Relaxed point defects in K3TaNb2O9 (P-3)

Each is one defect in a periodic cell, named by the atoms that it adds and removes. Nearby atoms may have rearranged, and its site needn't be the most stable one. Unless it was free, the lattice is the bulk crystal's, which may come from another functional.

One interstitial Nb atom (K24Nb17O72Ta8, charge +5), loosely relaxed in r2SCAN:
121
Lattice="10.9015 0 0 5.4508 9.441 0 0 0 17.7292" pbc="T T T"
K 5.458 3.152 0.539
K 10.864 3.347 0.637
K 13.472 7.738 0.628
K 8.364 7.787 0.63
O 9.5 0.549 1.365
O 1.168 0.945 1.363
O 5.677 7.959 1.359
O 3.947 0.525 1.667
O 6.713 1.09 1.657
O 3.052 3.078 1.666
O 8.453 3.158 1.66
O 6.603 5.279 1.659
O 3.939 5.75 1.662
O 12.065 5.282 1.762
O 9.449 5.79 1.764
O 11.202 7.802 1.761
Nb 13.584 4.693 2.729
Nb 8.174 4.772 2.732
Nb 10.946 9.413 2.724
Nb 10.9 0.005 2.877
Nb 2.853 1.59 3.01
Nb 8.099 1.672 3
Nb 5.401 6.181 3.002
Nb 10.902 6.293 3.222
O 4.884 7.904 3.847
O 1.617 0.281 3.85
O 9.851 1.264 3.851
O 7.059 0.408 4.014
O 4.376 1.218 4.036
O 2.266 3.124 4.017
O 7.67 3.177 4.036
O 4.313 5.055 4.036
O 7.013 5.902 4.022
O 9.666 5.135 4.138
O 12.524 5.806 4.135
O 10.507 7.943 4.131
K 5.455 3.153 5.522
K 10.922 3.195 5.505
K 8.205 7.822 5.504
K 13.576 7.863 5.504
K 5.448 0.031 6.493
K 2.755 4.706 6.495
K 8.153 4.699 6.496
K 5.453 9.44 6.556
O 12.055 2.038 7.692
O 6.603 2.055 7.699
O 3.934 2.693 7.699
O 9.394 2.704 7.692
O 5.826 4.688 7.701
O 11.314 4.688 7.697
O 9.307 6.741 7.697
O 14.763 6.777 7.692
O 6.642 7.422 7.693
O 12.088 7.448 7.697
O 8.555 9.393 7.692
O 14.015 9.417 7.693
Ta 2.734 1.561 8.708
Ta 8.182 1.584 8.708
Ta 5.437 6.291 8.709
Ta 10.901 6.292 8.699
Ta 5.452 3.147 9.027
Ta 10.916 3.147 9.017
Ta 8.171 7.854 9.017
Ta 13.619 7.877 9.017
O 2.339 0.021 10.032
O 7.798 0.045 10.033
O 4.265 1.989 10.028
O 9.711 2.017 10.032
O 1.591 2.661 10.033
O 7.047 2.699 10.028
O 10.529 4.75 10.026
O 5.037 4.751 10.028
O 6.959 6.733 10.034
O 12.42 6.745 10.027
O 4.299 7.401 10.033
O 9.75 7.382 10.028
K -0.001 0 11.167
K 8.201 4.741 11.231
K 13.597 4.731 11.231
K 10.905 9.407 11.232
K 2.778 1.576 12.221
K 8.147 1.617 12.221
K 5.427 6.244 12.221
K 10.906 6.285 12.206
O 5.845 1.497 13.594
O 3.827 3.633 13.592
O 6.684 4.306 13.59
O 9.335 3.531 13.714
O 12.037 4.379 13.697
O 8.689 6.259 13.689
O 14.08 6.313 13.709
O 11.982 8.225 13.691
O 9.298 9.029 13.707
O 11.465 1.538 13.866
O 6.505 8.175 13.873
O 14.737 9.153 13.864
Nb 5.449 3.145 14.505
Nb 10.947 3.254 14.734
Nb 8.257 7.765 14.72
Nb 13.504 7.849 14.719
Nb 5.45 9.439 14.836
Nb 5.408 0.024 15
Nb 2.765 4.744 14.999
Nb 8.175 4.668 14.997
O 5.155 1.635 15.965
O 6.901 3.652 15.964
O 4.284 4.15 15.966
O 12.411 3.691 16.071
O 9.746 4.167 16.072
O 7.891 6.286 16.062
O 13.31 6.36 16.064
O 9.638 8.349 16.066
O 12.404 8.908 16.061
O 10.672 1.485 16.35
O 15.182 8.505 16.355
O 6.848 8.902 16.361
K 7.986 1.649 17.093
K 2.888 1.705 17.102
K 5.48 6.092 17.09
K 10.901 6.291 17.189
Nb 0.003 -0.001 17.727

One interstitial Nb atom (K24Nb17O72Ta8, charge +4, atomic moments summing to 0.9 μB), loosely relaxed in r2SCAN:
121
Lattice="10.9015 0 0 5.4508 9.441 0 0 0 17.7292" pbc="T T T"
K 5.457 3.151 0.541
K 10.862 3.347 0.629
K 13.473 7.737 0.623
K 8.365 7.79 0.624
O 9.458 0.571 1.385
O 1.21 0.969 1.385
O 5.68 7.911 1.379
O 3.95 0.528 1.677
O 6.708 1.089 1.672
O 3.053 3.083 1.679
O 8.452 3.158 1.672
O 6.606 5.273 1.673
O 3.94 5.747 1.672
O 12.066 5.28 1.776
O 9.448 5.789 1.778
O 11.202 7.804 1.776
Nb 13.593 4.689 2.742
Nb 8.169 4.766 2.745
Nb 10.945 9.422 2.738
Nb 10.901 0.003 2.79
Nb 2.829 1.576 3.018
Nb 8.122 1.659 3.011
Nb 5.402 6.205 3.011
Nb 10.902 6.293 3.23
O 1.596 0.3 3.868
O 9.844 1.234 3.866
O 4.91 7.91 3.862
O 7.052 0.419 4.034
O 2.278 3.124 4.036
O 7.009 5.893 4.04
O 4.358 1.192 4.054
O 7.699 3.175 4.055
O 4.301 5.078 4.053
O 9.665 5.145 4.156
O 12.518 5.8 4.153
O 10.517 7.94 4.151
K 5.456 3.151 5.499
K 10.916 3.181 5.484
K 8.196 7.833 5.483
K 13.591 7.865 5.483
K 0.002 -0.001 6.495
K 5.451 0.029 6.478
K 2.752 4.703 6.48
K 8.153 4.702 6.483
O 12.05 2.028 7.694
O 6.602 2.051 7.7
O 3.931 2.696 7.7
O 9.39 2.713 7.696
O 5.829 4.689 7.701
O 11.319 4.687 7.7
O 9.304 6.737 7.699
O 14.757 6.769 7.696
O 6.636 7.432 7.695
O 12.086 7.453 7.699
O 8.566 9.393 7.696
O 14.026 9.418 7.695
Ta 2.734 1.56 8.708
Ta 8.184 1.583 8.709
Ta 5.437 6.293 8.709
Ta 10.902 6.292 8.699
Ta 5.452 3.147 9.026
Ta 10.916 3.146 9.016
Ta 8.17 7.855 9.016
Ta 13.62 7.879 9.016
O 2.328 0.021 10.03
O 7.787 0.046 10.028
O 4.267 1.985 10.026
O 9.717 2.007 10.031
O 1.596 2.669 10.029
O 7.049 2.703 10.026
O 10.525 4.749 10.024
O 5.032 4.752 10.025
O 6.964 6.724 10.029
O 12.423 6.742 10.025
O 4.304 7.411 10.03
O 9.752 7.387 10.025
K -0.001 -0.001 11.229
K 8.202 4.737 11.244
K 13.6 4.733 11.245
K 10.902 9.408 11.246
K 2.763 1.575 12.241
K 8.155 1.604 12.241
K 5.434 6.258 12.241
K 10.905 6.287 12.226
O 5.835 1.5 13.575
O 3.835 3.639 13.573
O 6.686 4.296 13.572
O 9.34 3.54 13.693
O 12.05 4.357 13.677
O 8.66 6.262 13.671
O 14.07 6.314 13.691
O 11.999 8.25 13.672
O 9.302 9.02 13.688
O 11.441 1.53 13.858
O 6.51 8.204 13.86
O 14.759 9.134 13.852
Nb 5.45 3.145 14.497
Nb 10.947 3.232 14.72
Nb 8.232 7.778 14.711
Nb 13.526 7.862 14.71
Nb 5.45 9.439 14.93
Nb 5.408 0.015 14.986
Nb 2.758 4.747 14.986
Nb 8.181 4.674 14.983
O 5.154 1.632 15.951
O 6.903 3.651 15.95
O 4.283 4.152 15.952
O 12.41 3.694 16.058
O 9.745 4.174 16.056
O 7.891 6.285 16.051
O 13.307 6.355 16.051
O 9.643 8.348 16.052
O 12.4 8.905 16.051
O 10.666 1.534 16.336
O 15.139 8.477 16.336
O 6.892 8.878 16.342
K 7.985 1.646 17.099
K 2.884 1.706 17.106
K 5.482 6.093 17.096
K 10.901 6.291 17.187
Nb 0.001 0.001 17.726

O in place of one K atom (K23Nb16O73Ta8, charge +1), loosely relaxed in r2SCAN:
120
Lattice="10.9015 0 0 5.4508 9.441 0 0 0 17.7292" pbc="T T T"
O 9.798 3.783 0.12
K 13.587 7.922 0.445
K 8.195 7.989 0.38
K 5.474 2.998 0.497
O 8.683 3.548 0.982
O 6.721 1.035 1.745
O 6.495 5.257 1.705
O 3.885 0.443 1.795
O 9.341 0.443 1.781
O 9.343 6.112 1.767
O 11.394 7.772 1.827
O 5.914 7.903 1.789
O 1.258 1.248 1.867
O 3.278 3.143 1.879
O 12.023 5.126 1.865
O 3.852 6.01 1.853
Nb 8.152 4.935 2.596
Nb 10.903 9.383 2.737
Nb 0.107 0.06 2.779
Nb 2.735 4.731 2.796
Nb 8.206 1.345 3.137
Nb 2.803 1.609 3.237
Nb 10.939 6.268 3.218
Nb 5.418 6.359 3.158
O 7.77 3.156 3.465
O 9.679 5.063 4.042
O 7.114 5.888 4.045
O 4.434 1.138 4.146
O 10.479 7.898 4.148
O 7.058 0.309 4.182
O 1.607 0.425 4.191
O 9.825 1.152 4.15
O 2.384 3.2 4.212
O 4.297 5.183 4.175
O 12.495 5.81 4.236
O 5.091 7.953 4.161
K 5.566 3.184 5.372
K 10.968 3.181 5.427
K 13.694 7.791 5.496
K 8.188 7.875 5.457
K 0.026 0.024 6.445
K 5.481 0.001 6.442
K 8.232 4.746 6.414
K 2.775 4.693 6.473
O 6.631 2.046 7.687
O 12.072 2.04 7.701
O 3.963 2.694 7.68
O 9.402 2.735 7.701
O 5.895 4.694 7.692
O 11.341 4.701 7.724
O 9.332 6.733 7.721
O 14.769 6.74 7.729
O 6.66 7.447 7.71
O 12.111 7.466 7.737
O 8.615 9.393 7.711
O 14.068 9.415 7.723
Ta 2.758 1.562 8.701
Ta 8.208 1.586 8.715
Ta 5.469 6.292 8.711
Ta 10.93 6.303 8.736
Ta 5.472 3.149 9.001
Ta 10.936 3.156 9.024
Ta 8.193 7.855 9.031
Ta 13.653 7.883 9.048
O 2.33 0.024 10.019
O 7.794 0.055 10.039
O 4.285 1.993 10.012
O 9.727 2.023 10.035
O 1.619 2.679 10.024
O 7.06 2.707 10.019
O 5.027 4.749 10.002
O 10.53 4.755 10.046
O 7.013 6.684 10.027
O 4.359 7.441 10.028
O 9.785 7.41 10.042
O 12.463 6.732 10.054
K 5.468 0.004 11.279
K 10.919 0.037 11.302
K 8.2 4.704 11.335
K 13.597 4.697 11.32
K 2.748 1.518 12.29
K 8.148 1.585 12.336
K 5.415 6.301 12.274
K 10.904 6.323 12.331
O 6.612 8.29 13.549
O 12.059 8.376 13.539
O 9.391 8.922 13.532
O 5.778 1.532 13.59
O 11.356 1.568 13.626
O 3.722 3.595 13.608
O 8.54 6.122 13.628
O 14.001 6.272 13.574
O 14.874 9.052 13.568
O 6.493 4.332 13.673
O 12.004 4.297 13.65
O 9.221 3.545 13.936
Nb 8.212 7.786 14.522
Nb 13.643 7.92 14.521
Nb 5.266 3.071 14.607
Nb 10.922 3.076 14.723
Nb 7.916 4.651 15.029
Nb 13.535 4.792 14.977
Nb 5.537 9.392 14.955
Nb 10.87 9.389 14.964
O 4.785 1.517 15.902
O 13.211 6.43 15.933
O 9.795 8.072 15.863
O 15.193 8.304 15.927
O 7.16 8.94 15.896
O 12.517 9.071 15.891
O 10.718 1.533 16.029
O 6.779 3.447 15.993
O 4.167 4.216 15.993
O 7.672 6.259 15.988
O 12.261 3.779 16.053
O 9.484 3.966 16.302
K 8.392 1.494 17.159
K 2.385 1.806 17.338
K 10.966 6.078 17.314
K 5.329 6.266 17.259

O in place of one K atom (K23Nb16O73Ta8, charge +3), loosely relaxed in r2SCAN:
120
Lattice="10.9015 0 0 5.4508 9.441 0 0 0 17.7292" pbc="T T T"
O 9.508 4.136 0.28
K 8.18 7.955 0.408
K 5.458 3.016 0.482
K 13.635 7.973 0.485
O 8.458 3.61 0.955
O 3.891 0.453 1.75
O 9.325 0.546 1.786
O 6.734 1.103 1.785
O 1.235 1.232 1.818
O 3.235 3.136 1.839
O 6.474 5.198 1.795
O 3.79 5.994 1.822
O 11.382 7.78 1.821
O 5.84 7.89 1.755
O 11.922 5.081 1.882
O 9.266 6.077 1.862
Nb 10.897 9.412 2.716
Nb 0.088 0.061 2.753
Nb 13.563 4.703 2.768
Nb 8.073 4.989 2.851
Nb 5.307 6.362 3.13
Nb 8.202 1.357 3.212
Nb 2.781 1.598 3.193
Nb 10.911 6.303 3.244
O 7.832 3.182 3.626
O 1.599 0.377 4.127
O 4.413 1.157 4.105
O 4.234 5.162 4.143
O 7.019 5.951 4.145
O 4.997 7.944 4.126
O 10.474 7.952 4.135
O 7.043 0.311 4.209
O 9.835 1.115 4.176
O 2.321 3.182 4.163
O 9.645 5.18 4.193
O 12.473 5.828 4.219
K 5.554 3.184 5.359
K 10.928 3.192 5.43
K 13.656 7.788 5.519
K 8.214 7.885 5.459
K 0.052 0.007 6.434
K 5.466 0.027 6.442
K 2.764 4.67 6.453
K 8.212 4.733 6.489
O 6.672 2.043 7.679
O 12.077 2.054 7.688
O 3.979 2.672 7.657
O 9.426 2.737 7.716
O 5.872 4.672 7.674
O 11.351 4.719 7.733
O 9.34 6.745 7.713
O 14.753 6.715 7.74
O 6.651 7.414 7.696
O 8.593 9.385 7.687
O 14.098 9.409 7.739
O 12.103 7.496 7.758
Ta 2.76 1.556 8.683
Ta 8.242 1.585 8.728
Ta 5.461 6.262 8.708
Ta 10.927 6.317 8.746
Ta 5.493 3.118 8.975
Ta 10.961 3.169 9.02
Ta 8.18 7.85 9.003
Ta 13.664 7.883 9.045
O 2.298 0.023 9.98
O 4.319 1.933 9.966
O 1.66 2.699 10.003
O 7.072 2.678 10.02
O 5.061 4.711 9.994
O 7.003 6.681 10.01
O 4.353 7.394 10.035
O 9.759 7.409 10.038
O 7.865 0.054 10.062
O 9.755 2.047 10.05
O 10.554 4.766 10.053
O 12.447 6.767 10.065
K 8.204 4.71 11.24
K 0.008 0.004 11.286
K 2.738 4.74 11.285
K 10.984 9.401 11.255
K 2.868 1.479 12.204
K 5.469 6.275 12.241
K 8.173 1.641 12.34
K 10.868 6.338 12.315
O 11.513 1.522 13.534
O 12.113 4.353 13.549
O 9.391 8.861 13.519
O 5.798 1.471 13.577
O 3.76 3.563 13.591
O 6.497 4.291 13.611
O 8.49 6.1 13.564
O 14.118 6.301 13.601
O 6.574 8.245 13.585
O 12.071 8.319 13.568
O 14.871 9.125 13.619
O 9.318 3.545 14.128
Nb 11.123 3.046 14.538
Nb 8.201 7.753 14.509
Nb 13.672 7.936 14.537
Nb 5.267 2.989 14.595
Nb 7.872 4.626 14.92
Nb 13.631 4.827 14.955
Nb 10.869 9.333 14.961
Nb 5.553 9.392 14.978
O 4.752 1.483 15.869
O 10.738 1.61 15.943
O 6.83 3.367 15.921
O 13.28 6.431 15.945
O 9.785 8.029 15.856
O 7.172 8.92 15.903
O 12.5 9.04 15.914
O 12.31 3.768 15.957
O 4.238 4.232 15.969
O 7.708 6.183 15.974
O 15.213 8.345 15.971
O 9.43 3.973 16.694
K 8.401 1.451 17.124
K 2.422 1.78 17.301
K 11.064 6.181 17.322
K 5.359 6.272 17.268

O in place of one K atom (K23Nb16O73Ta8, charge -1), loosely relaxed in r2SCAN:
120
Lattice="10.9015 0 0 5.4508 9.441 0 0 0 17.7292" pbc="T T T"
K 5.425 3.191 0.508
K 13.612 7.821 0.529
K 10.945 3.112 0.584
K 8.154 7.92 0.559
O 1.255 1.028 1.734
O 3.063 3.104 1.712
O 8.514 3.148 1.653
O 6.59 5.246 1.71
O 12.029 5.214 1.74
O 3.948 5.834 1.731
O 9.383 5.906 1.717
O 3.886 0.507 1.771
O 6.619 1.236 1.8
O 5.826 7.853 1.782
O 11.307 7.867 1.789
O 9.236 0.373 1.857
Nb 8.184 4.736 2.675
Nb 13.616 4.717 2.723
Nb 5.438 0.01 2.805
Nb 10.888 0.001 2.814
Nb 2.691 1.574 3.141
Nb 8.123 1.618 3.093
Nb 5.456 6.286 3.138
Nb 10.895 6.3 3.154
O 10.179 2.046 3.59
O 7.661 3.201 4.044
O 1.517 0.406 4.149
O 6.977 0.393 4.126
O 2.319 3.2 4.078
O 4.243 5.14 4.11
O 9.705 5.121 4.056
O 7.058 5.821 4.095
O 12.527 5.906 4.087
O 10.41 7.905 4.13
O 4.298 1.133 4.151
O 5.081 7.889 4.155
O 9.624 0.91 4.387
K 5.444 3.233 5.462
K 8.082 7.821 5.462
K 13.699 7.823 5.478
K 8.547 4.529 6.306
K 13.299 4.493 6.328
K 5.438 0.009 6.395
K 10.999 0.302 6.484
O 3.149 0.022 7.756
O 6.632 1.975 7.752
O 12.143 2.168 7.767
O 9.442 2.623 7.768
O 3.983 2.778 7.753
O 6.037 4.7 7.76
O 11.2 4.724 7.767
O 14.699 6.602 7.768
O 9.252 6.772 7.754
O 12.049 7.472 7.76
O 6.566 7.564 7.765
O 14.099 9.348 7.766
Ta 5.459 6.287 8.706
Ta 8.223 1.526 8.764
Ta 2.783 1.631 8.776
Ta 10.856 6.321 8.765
Ta 5.526 3.161 9.036
Ta 10.923 3.165 9.074
Ta 13.626 7.83 9.051
Ta 8.148 7.911 9.05
O 5.081 4.755 10.04
O 6.976 6.743 10.049
O 4.32 7.393 10.049
O 7.792 0.002 10.076
O 2.327 0.078 10.072
O 4.321 2.024 10.073
O 9.755 1.982 10.093
O 1.621 2.73 10.102
O 7.104 2.692 10.059
O 10.488 4.762 10.095
O 12.412 6.718 10.074
O 9.731 7.435 10.08
K 2.762 4.754 11.324
K 8.173 4.756 11.326
K 5.458 9.416 11.34
K 10.915 9.439 11.335
K 2.739 1.602 12.332
K 8.195 1.601 12.326
K 5.459 6.285 12.311
K 10.907 6.28 12.335
O 5.871 1.538 13.604
O 11.333 1.528 13.625
O 3.871 3.626 13.598
O 9.331 3.613 13.613
O 6.676 4.315 13.604
O 12.124 4.309 13.611
O 8.603 6.257 13.622
O 14.052 6.274 13.612
O 6.558 8.305 13.625
O 12.005 8.323 13.616
O 9.355 9.04 13.616
O 14.811 9.05 13.618
Nb 5.47 3.161 14.562
Nb 10.93 3.15 14.585
Nb 8.17 7.866 14.585
Nb 13.612 7.882 14.576
Nb 5.433 0.018 15.004
Nb 10.891 0.004 15.011
Nb 2.745 4.736 15.002
Nb 8.203 4.715 15.012
O 4.368 4.315 15.946
O 5.019 1.641 15.951
O 10.509 1.623 15.981
O 7.009 3.537 15.954
O 12.468 3.557 15.967
O 9.809 4.264 15.975
O 7.789 6.328 15.979
O 13.198 6.346 15.957
O 9.683 8.311 15.98
O 15.123 8.309 15.98
O 7.028 8.958 15.984
O 12.48 8.996 15.971
K 2.724 1.545 17.245
K 5.469 6.352 17.242
K 8.187 1.543 17.255
K 10.879 6.317 17.252

O in place of one K atom (K23Nb16O73Ta8, charge -3), loosely relaxed in r2SCAN:
120
Lattice="10.9015 0 0 5.4508 9.441 0 0 0 17.7292" pbc="T T T"
K 5.445 2.947 0.415
K 8.357 7.963 0.42
K 13.453 7.965 0.414
O 10.913 3.141 0.568
O 9.271 0.315 1.941
O 3.878 0.489 1.866
O 1.28 1.046 1.927
O 6.662 1.129 1.871
O 3.268 3.142 1.939
O 8.462 3.086 1.934
O 6.505 5.084 1.88
O 12.081 5.318 1.926
O 3.887 5.979 1.874
O 9.275 5.973 1.941
O 5.978 7.799 1.882
O 11.273 7.839 1.871
Nb 5.453 0.004 2.852
Nb 8.159 4.704 2.861
Nb 13.621 4.742 2.852
Nb 5.478 9.423 2.858
Nb 2.725 1.581 3.247
Nb 5.449 6.288 3.192
Nb 8.189 1.567 3.251
Nb 10.894 6.294 3.252
O 9.785 1.098 4.245
O 2.323 3.197 4.239
O 9.687 5.147 4.249
O 4.22 5.193 4.239
O 7.007 5.773 4.245
O 5.109 7.896 4.241
O 1.517 0.478 4.314
O 6.957 0.461 4.265
O 4.299 1.071 4.264
O 7.838 3.163 4.317
O 12.447 5.787 4.317
O 10.547 7.912 4.264
K 10.898 3.149 5.37
K 5.45 3.16 5.362
K 8.164 7.852 5.363
K 13.638 7.859 5.364
K 10.895 0.003 6.421
K 2.722 4.704 6.419
K 8.184 4.718 6.424
K 10.901 9.44 6.426
O 6.584 2.019 7.703
O 12.023 2.012 7.718
O 3.915 2.731 7.707
O 9.364 2.737 7.717
O 5.87 4.685 7.705
O 11.326 4.682 7.72
O 9.297 6.735 7.711
O 14.749 6.731 7.706
O 12.085 7.448 7.705
O 6.632 7.453 7.704
O 8.59 9.406 7.706
O 14.046 9.401 7.711
Ta 2.725 1.574 8.7
Ta 8.18 1.569 8.7
Ta 5.448 6.29 8.696
Ta 10.896 6.289 8.701
Ta 5.457 3.14 9.012
Ta 10.902 3.145 9.031
Ta 8.172 7.874 9.013
Ta 13.617 7.861 9.014
O 2.308 0.039 10.011
O 7.742 0.025 10.008
O 4.278 1.973 10.008
O 9.72 1.968 10.013
O 1.611 2.715 10.012
O 7.053 2.691 10.011
O 5.052 4.747 10.01
O 10.464 4.755 10.011
O 6.977 6.725 10.013
O 12.425 6.71 10.015
O 4.307 7.402 10.013
O 9.77 7.436 10.009
K 2.745 4.746 11.273
K 8.143 4.726 11.27
K 5.454 9.409 11.277
K 10.9 9.434 11.337
K 8.125 1.536 12.325
K 2.79 1.557 12.327
K 5.459 6.283 12.342
K 10.869 6.345 12.328
O 11.324 1.522 13.349
O 9.291 3.602 13.344
O 12.104 4.321 13.349
O 5.798 1.515 13.54
O 3.861 3.656 13.474
O 6.615 4.223 13.465
O 8.516 6.233 13.472
O 14.002 6.314 13.468
O 6.64 8.325 13.471
O 12.036 8.363 13.539
O 9.401 8.976 13.537
O 14.849 9.004 13.48
Nb 10.904 3.146 14.316
Nb 5.398 3.125 14.537
Nb 8.208 7.831 14.537
Nb 13.631 7.912 14.527
Nb 8.122 4.675 14.829
Nb 13.617 4.784 14.832
Nb 5.506 9.415 14.831
Nb 5.445 -0.001 14.973
O 10.611 1.611 15.688
O 12.373 3.668 15.692
O 9.71 4.156 15.688
O 6.945 3.491 15.848
O 13.174 6.396 15.847
O 15.226 8.256 15.847
O 4.829 1.597 15.856
O 4.311 4.343 15.851
O 7.713 6.275 15.852
O 9.813 8.117 15.858
O 7.118 8.981 15.851
O 12.581 9.164 15.855
K 5.454 6.299 17.312
K 2.013 1.941 17.423
K 8.862 2.011 17.428
K 10.934 5.474 17.426

O in place of one K atom (K23Nb16O73Ta8, charge +2, atomic moments summing to 0.9 μB), loosely relaxed in r2SCAN:
120
Lattice="10.9015 0 0 5.4508 9.441 0 0 0 17.7292" pbc="T T T"
O 9.554 4.155 0.173
K 8.17 7.966 0.403
K 5.464 3.001 0.494
K 13.638 7.974 0.484
O 8.502 3.644 0.893
O 3.899 0.446 1.758
O 9.337 0.53 1.782
O 6.74 1.073 1.771
O 1.25 1.222 1.825
O 3.24 3.139 1.847
O 6.454 5.222 1.786
O 3.779 6.007 1.846
O 11.4 7.772 1.839
O 5.842 7.89 1.762
O 11.925 5.079 1.891
O 9.274 6.116 1.86
Nb 10.906 9.402 2.726
Nb 0.098 0.057 2.765
Nb 13.563 4.705 2.781
Nb 8.08 4.995 2.783
Nb 5.319 6.356 3.149
Nb 8.211 1.352 3.194
Nb 2.792 1.599 3.202
Nb 10.905 6.29 3.257
O 7.821 3.178 3.548
O 1.61 0.383 4.14
O 4.427 1.161 4.111
O 7.037 5.933 4.128
O 5.025 7.949 4.141
O 10.471 7.942 4.148
O 7.051 0.312 4.205
O 9.84 1.126 4.171
O 2.33 3.178 4.175
O 9.642 5.142 4.163
O 4.24 5.156 4.156
O 12.47 5.818 4.234
K 5.568 3.188 5.382
K 10.94 3.186 5.444
K 13.666 7.789 5.527
K 8.203 7.876 5.477
K 0.049 0.012 6.453
K 5.467 0.019 6.46
K 2.767 4.672 6.475
K 8.22 4.735 6.486
O 6.665 2.04 7.683
O 12.083 2.055 7.69
O 3.983 2.673 7.661
O 9.425 2.732 7.711
O 5.879 4.677 7.683
O 11.348 4.714 7.731
O 9.338 6.743 7.72
O 14.758 6.718 7.737
O 6.654 7.423 7.702
O 8.594 9.385 7.694
O 14.092 9.408 7.735
O 12.109 7.484 7.75
Ta 2.764 1.559 8.683
Ta 8.237 1.582 8.724
Ta 5.464 6.272 8.707
Ta 10.93 6.314 8.741
Ta 5.49 3.124 8.988
Ta 10.957 3.165 9.029
Ta 8.183 7.852 9.02
Ta 13.66 7.879 9.054
O 2.317 0.025 9.999
O 4.311 1.954 9.986
O 9.752 2.036 10.05
O 1.651 2.692 10.014
O 7.074 2.688 10.022
O 5.057 4.72 10.001
O 7.003 6.687 10.022
O 4.351 7.401 10.039
O 9.766 7.408 10.046
O 7.847 0.054 10.059
O 10.55 4.762 10.054
O 12.449 6.76 10.071
K 10.97 9.414 11.248
K 0.016 0.003 11.271
K 8.204 4.714 11.255
K 13.628 4.73 11.273
K 2.842 1.496 12.213
K 5.444 6.269 12.237
K 8.172 1.626 12.32
K 10.89 6.333 12.302
O 11.48 1.527 13.548
O 9.393 8.879 13.523
O 5.799 1.487 13.583
O 3.755 3.579 13.593
O 6.502 4.303 13.634
O 12.085 4.33 13.566
O 8.537 6.091 13.594
O 14.082 6.291 13.592
O 6.588 8.24 13.572
O 12.069 8.332 13.561
O 14.875 9.104 13.606
O 9.283 3.52 14.074
Nb 8.208 7.752 14.505
Nb 13.666 7.931 14.531
Nb 5.269 3.009 14.596
Nb 11.07 3.043 14.57
Nb 7.881 4.634 14.956
Nb 13.602 4.812 14.957
Nb 10.871 9.344 14.961
Nb 5.556 9.381 14.968
O 4.759 1.485 15.875
O 6.805 3.383 15.94
O 13.271 6.428 15.943
O 9.79 8.033 15.855
O 7.183 8.931 15.89
O 12.505 9.044 15.912
O 10.74 1.581 15.955
O 12.29 3.769 15.975
O 4.209 4.216 15.979
O 7.666 6.209 15.97
O 15.217 8.325 15.959
O 9.431 3.983 16.547
K 8.406 1.462 17.124
K 2.418 1.786 17.301
K 11.066 6.203 17.332
K 5.334 6.254 17.275

O in place of one K atom (K23Nb16O73Ta8, charge -2, atomic moments summing to 0.8 μB), relaxed in r2SCAN:
120
Lattice="10.9015 0 0 5.4508 9.441 0 0 0 17.7292" pbc="T T T"
O 10.905 3.14 0.35
K 5.439 2.968 0.433
K 8.335 7.949 0.439
K 13.476 7.957 0.433
O 3.879 0.506 1.844
O 6.679 1.119 1.849
O 11.261 7.826 1.849
O 9.288 0.341 1.915
O 1.262 1.086 1.911
O 3.232 3.146 1.911
O 8.513 3.083 1.919
O 6.509 5.085 1.869
O 12.052 5.267 1.912
O 9.289 5.943 1.913
O 3.886 5.976 1.865
O 5.974 7.803 1.871
Nb 5.454 0.002 2.822
Nb 8.156 4.7 2.839
Nb 13.623 4.747 2.836
Nb 5.481 9.424 2.838
Nb 2.729 1.586 3.246
Nb 8.191 1.562 3.25
Nb 5.451 6.29 3.2
Nb 10.887 6.292 3.25
O 6.962 0.442 4.238
O 4.313 1.087 4.236
O 9.792 1.102 4.228
O 2.32 3.201 4.224
O 9.686 5.138 4.232
O 4.223 5.19 4.227
O 7.015 5.78 4.228
O 5.103 7.901 4.226
O 10.526 7.914 4.236
O 1.529 0.464 4.283
O 7.815 3.161 4.285
O 12.455 5.806 4.285
K 10.9 3.15 5.403
K 5.447 3.165 5.388
K 8.161 7.85 5.389
K 13.644 7.858 5.391
K 10.902 0.004 6.427
K 2.72 4.709 6.427
K 8.18 4.713 6.43
K 10.9 9.44 6.424
O 6.585 2.019 7.702
O 12.026 2.016 7.715
O 3.916 2.73 7.706
O 9.365 2.733 7.714
O 5.867 4.685 7.706
O 11.321 4.684 7.717
O 9.297 6.736 7.708
O 14.751 6.732 7.706
O 12.086 7.447 7.703
O 6.633 7.45 7.704
O 8.586 9.406 7.703
O 14.046 9.401 7.71
Ta 2.725 1.574 8.701
Ta 8.18 1.567 8.702
Ta 5.448 6.289 8.701
Ta 10.895 6.291 8.702
Ta 5.457 3.139 9.014
Ta 10.902 3.146 9.031
Ta 8.172 7.873 9.014
Ta 13.618 7.861 9.015
O 2.31 0.039 10.012
O 7.748 0.025 10.012
O 4.275 1.975 10.011
O 9.718 1.974 10.016
O 1.609 2.712 10.014
O 7.051 2.688 10.014
O 5.053 4.746 10.015
O 10.469 4.756 10.014
O 6.977 6.726 10.017
O 12.425 6.711 10.017
O 4.306 7.4 10.018
O 9.769 7.434 10.012
K 2.741 4.742 11.275
K 8.149 4.725 11.271
K 5.452 9.414 11.276
K 10.902 9.436 11.334
K 8.133 1.536 12.316
K 2.78 1.554 12.314
K 5.456 6.287 12.327
K 10.878 6.343 12.316
O 11.323 1.519 13.386
O 9.287 3.601 13.38
O 12.103 4.323 13.386
O 3.851 3.641 13.501
O 6.617 4.235 13.487
O 8.536 6.232 13.498
O 14.007 6.307 13.494
O 6.637 8.327 13.491
O 14.853 9.003 13.502
O 5.811 1.516 13.564
O 12.035 8.361 13.563
O 9.401 8.984 13.561
Nb 10.902 3.146 14.34
Nb 5.403 3.128 14.537
Nb 8.205 7.832 14.538
Nb 13.633 7.911 14.537
Nb 8.126 4.677 14.855
Nb 13.614 4.78 14.86
Nb 5.502 9.418 14.86
Nb 10.896 9.438 14.996
O 10.595 1.609 15.72
O 12.379 3.654 15.722
O 9.716 4.17 15.72
O 4.847 1.599 15.878
O 6.942 3.503 15.87
O 4.306 4.336 15.868
O 7.715 6.278 15.866
O 13.175 6.39 15.867
O 9.801 8.129 15.883
O 15.22 8.263 15.87
O 7.109 8.976 15.873
O 12.578 9.151 15.88
K 5.455 6.295 17.309
K 2.143 1.871 17.383
K 8.73 1.928 17.39
K 10.925 5.629 17.387
